Relaxed structures from a DFT study of an adlayer of CH3O on Al/Co-terminated CoAl(110)

They can include metastable forms and reference structures, such as a clean host or a free molecule. Learned potentials proposed many of the starting structures, and made any amorphous part.

A slab (Al32C8Co32H24O8), relaxed in rev-vdW-DF2 with the first 32 atoms held:
104
Lattice="9.8332 0 0 -3.2777 9.2708 0 0 0 25" pbc="T T F"
Al 0 0 6
Co 2.458 0 6
Al 4.917 0 6
Co 7.375 0 6
Co -0.819 2.318 6
Al 1.639 2.318 6
Co 4.097 2.318 6
Al 6.555 2.318 6
Al -1.639 4.635 6
Co 0.819 4.635 6
Al 3.278 4.635 6
Co 5.736 4.635 6
Co -2.458 6.953 6
Al 0 6.953 6
Co 2.458 6.953 6
Al 4.917 6.953 6
Co 0.819 1.159 8.007
Al 3.278 1.159 8.007
Co 5.736 1.159 8.007
Al 8.194 1.159 8.007
Al 0 3.477 8.007
Co 2.458 3.477 8.007
Al 4.917 3.477 8.007
Co 7.375 3.477 8.007
Co -0.819 5.794 8.007
Al 1.639 5.794 8.007
Co 4.097 5.794 8.007
Al 6.555 5.794 8.007
Al -1.639 8.112 8.007
Co 0.819 8.112 8.007
Al 3.278 8.112 8.007
Co 5.736 8.112 8.007
Al 1.627 2.307 9.959
Co 4.095 2.303 10.028
Al 6.551 2.325 9.982
Al -1.63 4.648 9.993
Al 3.277 4.644 9.979
Co 5.727 4.655 9.989
Al 0.004 6.943 9.975
Co -2.451 6.961 10.041
Al 4.903 6.96 10
Co -0.825 9.267 10.03
Al 1.644 9.268 9.969
Al 6.546 9.269 9.987
Co 7.38 0.004 10.056
Co 8.997 2.33 10.054
Co 0.836 4.642 10.097
Co 2.449 6.941 10.081
Co 5.625 1.23 11.849
Co 0.667 1.268 11.844
Co 2.326 3.51 11.806
Co 0.68 8.204 11.819
Co 7.217 3.599 11.871
Co 4.059 5.771 11.925
Co -0.898 5.898 11.874
Co 5.618 8.191 11.891
Al 4.84 3.506 12.065
Al 6.483 5.86 12.09
Al 3.177 1.195 12.175
Al 8.116 1.248 12.201
Al -0.096 3.553 12.226
Al -1.723 8.193 12.19
Al 3.204 8.183 12.155
Al 1.678 5.855 12.484
O 6.811 0.426 13.416
O 1.746 0.511 13.417
O 3.606 2.683 13.372
O 6.835 7.329 13.421
O 1.677 7.578 13.43
O 8.279 2.876 13.452
O 0.289 5.047 13.514
O 3.145 5.451 13.681
C 7.654 3.37 14.645
H 7.684 4.467 14.639
H 4.02 7.081 14.637
H -0.013 7.633 14.619
C 1.02 8.012 14.62
H 0.978 9.111 14.636
H 0.125 0.601 14.708
C 1.167 0.946 14.651
H 1.165 2.044 14.685
H 6.602 3.06 14.66
C 3.639 2.84 14.797
C 3.744 6.027 14.81
C 6.81 0.48 14.852
C 6.792 7.26 14.851
C 0.326 4.996 14.952
H 2.772 3.418 15.142
H 4.553 3.379 15.087
H 4.677 5.489 15.054
H 7.781 0.858 15.204
H 6.011 1.139 15.219
H 6.611 6.222 15.168
H 3.644 1.851 15.282
H 0.266 3.95 15.286
H 1.272 5.418 15.309
H -2.08 7.594 15.271
H 5.988 7.894 15.252
H 3.381 8.748 15.266
H -0.51 5.561 15.389
H 1.744 0.545 15.506
H 8.172 2.983 15.542
H 1.549 7.646 15.519
H 3.083 5.973 15.701

A slab (Al32C9Co32H27O9), relaxed in rev-vdW-DF2 with the first 32 atoms held:
109
Lattice="9.8332 0 0 -3.2777 9.2708 0 0 0 25" pbc="T T F"
Al 0 0 6
Co 2.458 0 6
Al 4.917 0 6
Co 7.375 0 6
Co -0.819 2.318 6
Al 1.639 2.318 6
Co 4.097 2.318 6
Al 6.555 2.318 6
Al -1.639 4.635 6
Co 0.819 4.635 6
Al 3.278 4.635 6
Co 5.736 4.635 6
Co -2.458 6.953 6
Al 0 6.953 6
Co 2.458 6.953 6
Al 4.917 6.953 6
Co 0.819 1.159 8.007
Al 3.278 1.159 8.007
Co 5.736 1.159 8.007
Al 8.194 1.159 8.007
Al 0 3.477 8.007
Co 2.458 3.477 8.007
Al 4.917 3.477 8.007
Co 7.375 3.477 8.007
Co -0.819 5.794 8.007
Al 1.639 5.794 8.007
Co 4.097 5.794 8.007
Al 6.555 5.794 8.007
Al -1.639 8.112 8.007
Co 0.819 8.112 8.007
Al 3.278 8.112 8.007
Co 5.736 8.112 8.007
Co 2.452 0.009 10.029
Al 9.819 0.002 9.981
Co -0.817 2.323 10.031
Al 1.645 2.334 9.973
Al 6.551 2.307 9.969
Al -1.634 4.646 9.981
Co 0.83 4.644 10.042
Al 3.276 4.644 9.993
Co 5.735 4.634 10.041
Al 0.013 6.95 9.969
Co 2.454 6.937 10.039
Co -2.46 6.965 10.035
Al 4.906 6.95 9.998
Al 1.632 9.258 9.979
Co 4.092 2.316 10.063
Co 4.091 9.261 10.061
Co 5.616 1.218 11.846
Co 0.674 1.295 11.822
Co 7.245 3.532 11.825
Co -0.934 5.928 11.832
Co 0.633 8.207 11.839
Co 2.32 3.62 11.879
Co 3.926 5.877 11.907
Co 5.617 8.193 11.881
Al 6.497 5.862 12.137
Al 3.158 1.236 12.202
Al 8.106 1.219 12.167
Al 4.831 3.549 12.171
Al -0.085 3.602 12.172
Al 3.104 8.084 12.17
Al -1.749 8.238 12.151
Al 1.878 5.609 13.309
O 6.904 0.2 13.429
O 1.726 0.675 13.449
O 8.23 2.72 13.421
O 0.024 5.141 13.419
O 5.234 5.092 13.373
O 6.891 7.42 13.441
O 3.693 2.643 13.455
O 1.595 7.495 13.488
H 6.571 2.219 14.54
H 1.24 2.404 14.511
H -1.681 5.313 14.543
H 1.268 9.243 14.521
H 0.054 1.079 14.613
C 1.127 1.312 14.59
C 7.471 2.833 14.63
H -0.041 8.059 14.639
C 1.05 8.175 14.628
C -0.604 5.259 14.708
C 4.979 5.428 14.743
H 7.151 3.863 14.788
H 4.864 6.513 14.828
C 3.812 9.2 14.831
C 3.798 2.549 14.891
C 7.014 7.648 14.859
O 2.072 5.15 15.034
H 3.75 8.116 15.004
H 8.075 0.292 15.149
H 4.052 4.957 15.051
H -1.884 8.18 15.063
H 3.628 1.513 15.208
H 4.804 2.85 15.209
H -0.271 6.171 15.211
H 6.178 8.248 15.234
H -0.339 4.394 15.333
H 6.329 0.428 15.447
H 3.051 3.203 15.355
H 5.814 5.09 15.38
H 7.035 6.7 15.403
H 1.598 0.954 15.524
H 8.079 2.507 15.494
H 1.485 7.787 15.561
C 2.215 5.53 16.358
H 2.925 6.375 16.502
H 1.251 5.837 16.818
H 2.603 4.69 16.975

A slab (Al32C9Co32H27O9), relaxed in rev-vdW-DF2 with the first 32 atoms held:
109
Lattice="9.8332 0 0 -3.2777 9.2708 0 0 0 25" pbc="T T F"
Al 0 0 6
Co 2.458 0 6
Al 4.917 0 6
Co 7.375 0 6
Co -0.819 2.318 6
Al 1.639 2.318 6
Co 4.097 2.318 6
Al 6.555 2.318 6
Al -1.639 4.635 6
Co 0.819 4.635 6
Al 3.278 4.635 6
Co 5.736 4.635 6
Co -2.458 6.953 6
Al 0 6.953 6
Co 2.458 6.953 6
Al 4.917 6.953 6
Co 0.819 1.159 8.007
Al 3.278 1.159 8.007
Co 5.736 1.159 8.007
Al 8.194 1.159 8.007
Al 0 3.477 8.007
Co 2.458 3.477 8.007
Al 4.917 3.477 8.007
Co 7.375 3.477 8.007
Co -0.819 5.794 8.007
Al 1.639 5.794 8.007
Co 4.097 5.794 8.007
Al 6.555 5.794 8.007
Al -1.639 8.112 8.007
Co 0.819 8.112 8.007
Al 3.278 8.112 8.007
Co 5.736 8.112 8.007
Al 4.921 0.012 9.938
Al -0.013 6.943 9.938
Co 2.432 0.018 10.048
Co 7.375 0.012 10.02
Co -0.813 2.314 10.042
Al 1.635 2.34 10.002
Al 6.575 2.311 9.987
Al -1.629 4.624 9.986
Co 0.809 4.629 10.025
Al 3.3 4.646 9.961
Co 2.474 6.94 10.034
Al 4.911 6.928 9.967
Al 6.531 9.268 10.004
Co 4.11 2.344 10.077
Co 5.767 4.622 10.149
Co 7.35 6.939 10.086
Co 0.719 8.176 11.741
Co 5.801 1.061 11.841
Co -0.72 5.764 11.835
Co 0.583 1.33 11.888
Co 7.665 3.281 11.874
Co 2.395 3.648 11.863
Co 4.023 5.82 11.943
Co 5.54 8.122 11.87
Al 3.172 1.222 12.113
Al 1.568 5.915 12.134
Al 3.136 8.118 12.127
Al -1.732 8.2 12.131
Al 5.115 3.35 12.23
Al 6.708 5.713 12.282
Al 0.11 3.589 12.743
Al 8.117 1.036 12.767
O 3.771 4.185 13.197
O 5.457 6.692 13.273
O 1.875 0.431 13.365
O 4.569 1.698 13.363
O 6.488 4.129 13.375
O -1.764 6.698 13.354
O 2.153 7.073 13.611
O 0.328 3.947 14.495
H 0.971 9.267 14.464
C 4.766 0.958 14.575
O 8.144 1.113 14.556
C 3.509 4.198 14.602
C 5.373 7.223 14.59
C 1.555 0.784 14.726
H 5.835 0.783 14.717
C -1.223 6.67 14.688
H 4.439 7.785 14.681
C 6.772 3.881 14.769
H 2.47 4.497 14.758
H -0.745 5.699 14.849
H -0.471 7.465 14.768
H 6.198 7.925 14.769
H 0.47 0.704 14.866
H 1.854 1.826 14.893
H 7.839 3.674 14.881
H 3.65 3.189 15.008
C 2.015 6.942 15.037
H 6.201 3.008 15.106
H 4.198 4.886 15.108
H 1.316 6.129 15.266
H 5.401 6.422 15.349
H 2.093 0.124 15.425
H 4.35 1.498 15.444
H 6.488 4.758 15.367
H -2.018 6.847 15.429
H 2.983 6.711 15.501
H 1.643 7.873 15.488
C 0.249 3.57 15.835
C 7.907 0.783 15.879
H -0.212 2.58 15.972
H 3.892 9.233 16.011
H 1.254 3.543 16.308
H 8.834 0.453 16.397
H -0.351 4.3 16.422
H 7.518 1.651 16.453

A slab (Al32C9Co32H27O9), relaxed in rev-vdW-DF2 with the first 32 atoms held:
109
Lattice="9.8332 0 0 -3.2777 9.2708 0 0 0 25" pbc="T T F"
Al 0 0 6
Co 2.458 0 6
Al 4.917 0 6
Co 7.375 0 6
Co -0.819 2.318 6
Al 1.639 2.318 6
Co 4.097 2.318 6
Al 6.555 2.318 6
Al -1.639 4.635 6
Co 0.819 4.635 6
Al 3.278 4.635 6
Co 5.736 4.635 6
Co -2.458 6.953 6
Al 0 6.953 6
Co 2.458 6.953 6
Al 4.917 6.953 6
Co 0.819 1.159 8.007
Al 3.278 1.159 8.007
Co 5.736 1.159 8.007
Al 8.194 1.159 8.007
Al 0 3.477 8.007
Co 2.458 3.477 8.007
Al 4.917 3.477 8.007
Co 7.375 3.477 8.007
Co -0.819 5.794 8.007
Al 1.639 5.794 8.007
Co 4.097 5.794 8.007
Al 6.555 5.794 8.007
Al -1.639 8.112 8.007
Co 0.819 8.112 8.007
Al 3.278 8.112 8.007
Co 5.736 8.112 8.007
Al 4.93 0.001 9.944
Al -0.002 0.014 10.002
Co 2.453 0.016 10.037
Co -0.813 2.33 10.049
Al 1.626 2.348 10.043
Co 4.081 2.313 10.049
Al 6.564 2.324 9.987
Al -1.627 4.624 9.963
Al 3.256 4.628 9.973
Co 5.728 4.648 9.976
Al -0.016 6.949 9.969
Al 4.894 6.954 9.998
Co 7.367 6.954 10.017
Co 0.832 4.646 10.078
Co 2.439 6.934 10.059
Co 4.11 9.267 10.061
Co 5.663 1.169 11.833
Co -0.968 5.839 11.827
Co 0.738 8.228 11.789
Co 0.693 1.27 11.933
Co 7.285 3.593 11.864
Co 4.071 5.699 11.894
Co 5.655 8.158 11.897
Co 2.445 3.559 11.995
Al 4.954 3.462 12.069
Al 6.459 5.827 12.064
Al -1.691 8.137 12.117
Al 3.249 8.109 12.137
Al 3.18 1.195 12.18
Al 8.17 1.278 12.176
Al 1.427 5.907 12.226
Al 0.214 3.197 13.323
O 2.765 5.163 13.292
O 1.843 0.281 13.411
O 7.011 0.311 13.417
O 0.053 5.125 13.429
O 6.701 7.204 13.425
O 1.797 7.575 13.378
O 3.91 2.452 13.484
O 8.168 2.912 13.537
H 4.817 0.041 14.434
H 6.407 2.556 14.534
H -0.93 6.577 14.524
C 1.312 8.248 14.538
H 5.193 6.485 14.644
H 0.232 8.132 14.61
C 7.314 3.154 14.665
H 7.014 4.211 14.691
C 2.998 5.308 14.69
C -0.369 5.654 14.705
C 6.176 6.961 14.738
C 1.446 0.235 14.789
C 7.251 0.183 14.831
H 0.367 0.417 14.857
C 3.875 2.446 14.926
H 3.994 4.921 14.932
O 0.749 3.069 15.021
H 2.972 6.373 14.954
H 8.241 0.601 15.069
H 3.954 8.394 15.113
H -1.014 4.933 15.211
H -1.603 8.513 15.207
H 4.084 1.438 15.308
H 2.883 2.767 15.261
H 4.64 3.126 15.324
H 2.236 4.75 15.251
H 0.499 5.851 15.347
H 6.853 6.288 15.29
H 6.074 7.891 15.306
H 6.497 0.718 15.423
H 1.965 1.001 15.363
H 1.781 7.849 15.457
H 7.82 2.876 15.603
C 0.435 2.838 16.35
H -0.159 1.912 16.508
H -0.14 3.672 16.808
H 1.358 2.724 16.961

A slab (Al32C9Co32H27O9), relaxed in rev-vdW-DF2 with the first 32 atoms held:
109
Lattice="9.8332 0 0 -3.2777 9.2708 0 0 0 25" pbc="T T F"
Al 0 0 6
Co 2.458 0 6
Al 4.917 0 6
Co 7.375 0 6
Co -0.819 2.318 6
Al 1.639 2.318 6
Co 4.097 2.318 6
Al 6.555 2.318 6
Al -1.639 4.635 6
Co 0.819 4.635 6
Al 3.278 4.635 6
Co 5.736 4.635 6
Co -2.458 6.953 6
Al 0 6.953 6
Co 2.458 6.953 6
Al 4.917 6.953 6
Co 0.819 1.159 8.007
Al 3.278 1.159 8.007
Co 5.736 1.159 8.007
Al 8.194 1.159 8.007
Al 0 3.477 8.007
Co 2.458 3.477 8.007
Al 4.917 3.477 8.007
Co 7.375 3.477 8.007
Co -0.819 5.794 8.007
Al 1.639 5.794 8.007
Co 4.097 5.794 8.007
Al 6.555 5.794 8.007
Al -1.639 8.112 8.007
Co 0.819 8.112 8.007
Al 3.278 8.112 8.007
Co 5.736 8.112 8.007
Co 2.453 0.009 10.029
Al 9.82 0.002 9.981
Co -0.816 2.323 10.031
Al 1.646 2.334 9.973
Al 6.552 2.307 9.969
Al -1.632 4.646 9.98
Co 0.831 4.644 10.043
Al 3.277 4.645 9.993
Co 5.735 4.635 10.041
Co 2.455 6.938 10.04
Co -2.459 6.965 10.035
Al 0.014 6.951 9.969
Al 4.907 6.951 9.998
Al 1.633 9.258 9.98
Co 4.093 2.317 10.063
Co 4.092 9.262 10.061
Co 5.618 1.221 11.846
Co 0.677 1.296 11.822
Co 7.246 3.534 11.824
Co -0.932 5.928 11.832
Co 0.635 8.209 11.84
Co 2.32 3.623 11.879
Co 3.928 5.879 11.908
Co 5.619 8.194 11.881
Al 6.499 5.863 12.136
Al -1.747 8.238 12.15
Al 3.159 1.239 12.203
Al 8.107 1.219 12.164
Al -0.085 3.604 12.178
Al 4.832 3.551 12.171
Al 3.108 8.087 12.171
Al 1.884 5.615 13.311
O 6.908 0.209 13.429
O 8.241 2.726 13.416
O 0.029 5.148 13.421
O 5.237 5.095 13.373
O 6.895 7.424 13.443
O 1.729 0.683 13.45
O 3.696 2.647 13.456
O 1.602 7.502 13.488
H 6.589 2.231 14.548
H 1.251 2.416 14.511
H -1.673 5.336 14.548
H 1.292 9.256 14.516
H 0.059 1.096 14.612
C 1.133 1.324 14.59
C 7.49 2.847 14.629
H -0.025 8.083 14.646
C 1.067 8.19 14.629
C -0.596 5.28 14.71
C 4.987 5.433 14.744
H 7.169 3.878 14.782
H 4.872 6.518 14.826
C 3.826 9.212 14.829
C 3.806 2.554 14.892
C 7.021 7.659 14.86
O 2.079 5.156 15.036
H 3.768 8.128 15.005
H 8.091 0.307 15.14
H 4.063 4.961 15.058
H -1.875 8.187 15.061
H 3.629 1.52 15.21
H 4.817 2.846 15.204
H -0.259 6.196 15.203
H 6.188 8.262 15.234
H -0.332 4.421 15.343
H 3.068 3.216 15.358
H 5.826 5.099 15.377
H 7.039 6.713 15.408
H 6.346 0.439 15.45
H 1.601 0.964 15.524
H 8.102 2.526 15.492
H 1.505 7.803 15.56
C 2.222 5.542 16.359
H 2.933 6.386 16.5
H 1.258 5.853 16.817
H 2.607 4.703 16.979

A slab (Al32C10Co32H30O10), relaxed in rev-vdW-DF2 with the first 32 atoms held:
114
Lattice="9.8332 0 0 -3.2777 9.2708 0 0 0 25" pbc="T T F"
Al 0 0 6
Co 2.458 0 6
Al 4.917 0 6
Co 7.375 0 6
Co -0.819 2.318 6
Al 1.639 2.318 6
Co 4.097 2.318 6
Al 6.555 2.318 6
Al -1.639 4.635 6
Co 0.819 4.635 6
Al 3.278 4.635 6
Co 5.736 4.635 6
Co -2.458 6.953 6
Al 0 6.953 6
Co 2.458 6.953 6
Al 4.917 6.953 6
Co 0.819 1.159 8.007
Al 3.278 1.159 8.007
Co 5.736 1.159 8.007
Al 8.194 1.159 8.007
Al 0 3.477 8.007
Co 2.458 3.477 8.007
Al 4.917 3.477 8.007
Co 7.375 3.477 8.007
Co -0.819 5.794 8.007
Al 1.639 5.794 8.007
Co 4.097 5.794 8.007
Al 6.555 5.794 8.007
Al -1.639 8.112 8.007
Co 0.819 8.112 8.007
Al 3.278 8.112 8.007
Co 5.736 8.112 8.007
Al 6.554 2.295 9.932
Al 0.007 0.023 9.991
Al 1.634 2.324 9.973
Co 4.095 2.33 10.041
Al 3.241 4.629 10.032
Co 5.722 4.632 10.03
Al -1.634 4.678 9.972
Al 0.023 6.95 9.958
Al 4.911 6.943 9.982
Co -2.446 6.977 10.038
Co -0.842 9.248 10.005
Al 1.631 9.253 10.003
Co -0.813 2.352 10.052
Co 0.811 4.617 10.086
Co 2.457 6.942 10.051
Co 4.108 9.26 10.057
Co 7.225 3.528 11.745
Co 5.725 1.228 11.846
Co -0.943 6.031 11.842
Co 5.673 8.171 11.837
Co 0.887 1.177 11.895
Co 3.948 5.861 11.902
Co 0.641 8.137 11.884
Al 3.308 1.112 12.027
Co 2.35 3.446 11.995
Al 8.198 1.197 12.134
Al 4.833 3.552 12.142
Al 6.487 5.847 12.133
Al -0.207 3.708 12.217
Al 3.17 8.108 12.187
Al -1.622 8.333 12.868
O 0.922 2.637 13.238
O 8.208 2.821 13.333
Al 1.971 5.612 13.292
O 3.85 2.414 13.389
O 5.202 5.022 13.396
O 0.078 5.246 13.448
O 6.657 7.344 13.417
O 6.975 0.367 13.458
O 1.767 7.502 13.473
H 7.324 4.362 14.335
H 6.419 2.844 14.354
C 7.418 3.285 14.421
H 4.904 7.605 14.439
H -1.486 5.943 14.633
C 5.962 7.842 14.567
O -1.263 8.804 14.598
H 6.112 8.924 14.605
H 1.602 9.185 14.645
C 0.827 2.417 14.653
C 3.796 2.22 14.819
C 5.124 5.14 14.83
C -0.484 5.515 14.756
C 1.539 8.104 14.759
C 7.125 0.529 14.886
H 1.412 1.532 14.9
H -0.219 2.221 14.913
H 3.314 1.258 15.016
O 2.311 5.186 14.986
H 8.07 1.037 15.102
H 4.365 5.871 15.102
H 0.534 7.877 15.09
H 4.815 2.204 15.23
H 1.188 3.306 15.179
H 6.099 5.446 15.228
H 6.305 1.108 15.32
H 3.235 3.04 15.276
H 4.851 4.186 15.277
H 0.138 6.235 15.28
H 7.876 3.037 15.398
H -0.519 4.6 15.357
H 3.866 8.828 15.387
H 6.345 7.386 15.49
H 2.283 7.73 15.474
C -1.404 8.655 15.973
H -1.514 7.599 16.299
C 2.273 5.27 16.367
H -2.284 9.204 16.371
H -0.517 9.058 16.512
H 1.567 6.037 16.748
H 1.966 4.306 16.829
H 3.269 5.517 16.797

A slab (Al32C10Co32H30O10), relaxed in rev-vdW-DF2 with the first 32 atoms held:
114
Lattice="9.8332 0 0 -3.2777 9.2708 0 0 0 25" pbc="T T F"
Al 0 0 6
Co 2.458 0 6
Al 4.917 0 6
Co 7.375 0 6
Co -0.819 2.318 6
Al 1.639 2.318 6
Co 4.097 2.318 6
Al 6.555 2.318 6
Al -1.639 4.635 6
Co 0.819 4.635 6
Al 3.278 4.635 6
Co 5.736 4.635 6
Co -2.458 6.953 6
Al 0 6.953 6
Co 2.458 6.953 6
Al 4.917 6.953 6
Co 0.819 1.159 8.007
Al 3.278 1.159 8.007
Co 5.736 1.159 8.007
Al 8.194 1.159 8.007
Al 0 3.477 8.007
Co 2.458 3.477 8.007
Al 4.917 3.477 8.007
Co 7.375 3.477 8.007
Co -0.819 5.794 8.007
Al 1.639 5.794 8.007
Co 4.097 5.794 8.007
Al 6.555 5.794 8.007
Al -1.639 8.112 8.007
Co 0.819 8.112 8.007
Al 3.278 8.112 8.007
Co 5.736 8.112 8.007
Co 2.452 0.009 10.025
Al 4.92 0.005 9.956
Al 9.826 0.012 9.999
Co -0.808 2.328 10.036
Al 1.628 2.325 9.988
Al 6.558 2.319 9.967
Al -1.624 4.633 9.973
Al 3.271 4.647 9.987
Co 5.73 4.635 10.034
Al 0.002 6.937 9.97
Co 2.449 6.939 10.032
Al 4.899 6.951 10.002
Co 7.367 6.953 10.025
Co 4.081 2.332 10.062
Co 0.83 4.63 10.075
Co 4.099 9.269 10.056
Co 5.637 1.23 11.824
Co 7.258 3.563 11.811
Co -0.902 5.848 11.835
Co 0.685 8.221 11.78
Co 0.694 1.317 11.896
Co 2.232 3.648 11.908
Co 3.909 5.848 11.907
Co 5.624 8.184 11.884
Al 8.159 1.276 12.147
Al 6.475 5.842 12.116
Al 3.155 8.1 12.136
Al -1.723 8.152 12.102
Al 3.169 1.266 12.165
Al 4.795 3.524 12.172
O 1.881 0.341 13.332
O 7.002 0.26 13.381
Al 0.201 3.289 13.351
O 5.192 5.018 13.365
Al 1.895 5.705 13.368
O 6.823 7.316 13.381
O 1.664 7.611 13.384
O 8.175 2.84 13.454
O 0.025 5.219 13.487
O 3.869 2.434 13.575
H 4.825 0.147 14.334
H 6.396 2.424 14.385
C 1.258 8.383 14.527
C 7.308 2.993 14.589
H -1.683 5.357 14.615
H 0.172 8.343 14.621
H 0.384 0.44 14.75
C 1.459 0.629 14.667
H 7.033 4.043 14.703
C 4.715 5.177 14.706
C -0.654 5.698 14.671
H -0.635 6.786 14.655
C 7.242 0.068 14.789
H 3.797 4.613 14.808
C 6.701 7.303 14.819
H 1.633 1.678 14.862
H 4.477 6.226 14.897
H 8.249 0.433 15.035
C 3.861 2.36 15.015
H 3.883 8.268 15.027
O 0.505 3.243 15.119
O 2.078 5.813 15.121
H 5.834 7.881 15.141
H 6.598 6.282 15.174
H 3.751 1.324 15.348
H -2.236 7.712 15.283
H 2.008 0.012 15.398
H 6.516 0.614 15.405
H 4.801 2.747 15.427
H 3.024 2.948 15.419
H 5.459 4.812 15.433
H 1.723 7.981 15.436
H 7.795 2.642 15.506
H -0.164 5.314 15.569
H -0.367 1.787 16.355
C 0.209 2.738 16.372
C 2.272 5.528 16.45
H 2.201 4.448 16.684
H 3.267 5.875 16.814
H 1.131 2.523 16.956
H -0.382 3.46 16.976
H 1.513 6.039 17.086

A slab (Al32C10Co32H30O10), relaxed in rev-vdW-DF2 with the first 32 atoms held:
114
Lattice="9.8332 0 0 -3.2777 9.2708 0 0 0 25" pbc="T T F"
Al 0 0 6
Co 2.458 0 6
Al 4.917 0 6
Co 7.375 0 6
Co -0.819 2.318 6
Al 1.639 2.318 6
Co 4.097 2.318 6
Al 6.555 2.318 6
Al -1.639 4.635 6
Co 0.819 4.635 6
Al 3.278 4.635 6
Co 5.736 4.635 6
Co -2.458 6.953 6
Al 0 6.953 6
Co 2.458 6.953 6
Al 4.917 6.953 6
Co 0.819 1.159 8.007
Al 3.278 1.159 8.007
Co 5.736 1.159 8.007
Al 8.194 1.159 8.007
Al 0 3.477 8.007
Co 2.458 3.477 8.007
Al 4.917 3.477 8.007
Co 7.375 3.477 8.007
Co -0.819 5.794 8.007
Al 1.639 5.794 8.007
Co 4.097 5.794 8.007
Al 6.555 5.794 8.007
Al -1.639 8.112 8.007
Co 0.819 8.112 8.007
Al 3.278 8.112 8.007
Co 5.736 8.112 8.007
Al -0.003 0.019 10.002
Co 2.457 0.006 10.034
Co -0.809 2.331 10.032
Al 1.626 2.32 9.987
Al 6.552 2.313 9.956
Al -1.623 4.639 9.97
Al 3.268 4.644 9.988
Co 5.725 4.64 10.025
Al 0.008 6.941 9.973
Co 2.452 6.939 10.036
Co -2.461 6.961 10.025
Al 4.903 6.957 9.999
Al 1.639 9.268 9.968
Co 7.377 0 10.056
Co 4.079 2.329 10.062
Co 0.828 4.628 10.075
Co 5.638 1.23 11.825
Co 7.227 3.568 11.779
Co -0.898 5.855 11.834
Co 0.7 8.193 11.812
Co 0.708 1.319 11.908
Co 2.221 3.633 11.907
Co 3.906 5.861 11.896
Co 5.632 8.196 11.884
Al 8.166 1.28 12.136
Al 6.492 5.862 12.101
Al 3.156 8.107 12.149
Al -1.708 8.175 12.116
Al 3.195 1.259 12.171
Al 4.78 3.547 12.165
O 5.223 5.073 13.331
Al 1.882 5.667 13.349
O 7.009 0.266 13.382
O 1.922 0.391 13.368
O 8.129 2.85 13.383
Al 0.169 3.265 13.37
O 6.853 7.357 13.381
O 0.004 5.189 13.485
O 1.688 7.57 13.457
O 3.921 2.499 13.574
H 6.388 2.355 14.33
H 4.76 0.117 14.385
C 7.263 2.977 14.523
H 6.934 4.013 14.611
H -0.694 6.755 14.612
C 1.258 8.337 14.593
C 1.622 0.797 14.707
H -1.694 5.292 14.655
C 4.819 5.388 14.666
C -0.674 5.671 14.669
H 4.644 6.466 14.74
H 0.178 8.239 14.715
C 7.27 0.109 14.791
H 1.851 1.851 14.8
C 6.832 7.489 14.818
H 0.555 0.675 14.907
H 3.886 4.88 14.871
H 8.251 0.548 15.028
C 3.992 2.542 15.014
H 3.989 8.31 15.04
O 0.123 3.057 15.123
O 2.03 5.386 15.116
H 6.003 8.121 15.139
H -2.068 7.928 15.163
H 4.93 2.999 15.341
H 6.745 6.514 15.292
H 2.218 0.222 15.435
H 6.511 0.609 15.405
H 3.946 1.53 15.434
H 7.796 2.679 15.435
H 3.158 3.135 15.414
H 5.586 5.079 15.395
H 1.76 8 15.506
H -0.148 5.337 15.568
C 0.469 2.97 16.449
C 2.395 5.839 16.372
H 3.113 6.688 16.357
H 1.49 3.341 16.666
H 0.417 1.923 16.829
H 2.881 5.039 16.97
H 1.512 6.176 16.959
H -0.224 3.566 17.086
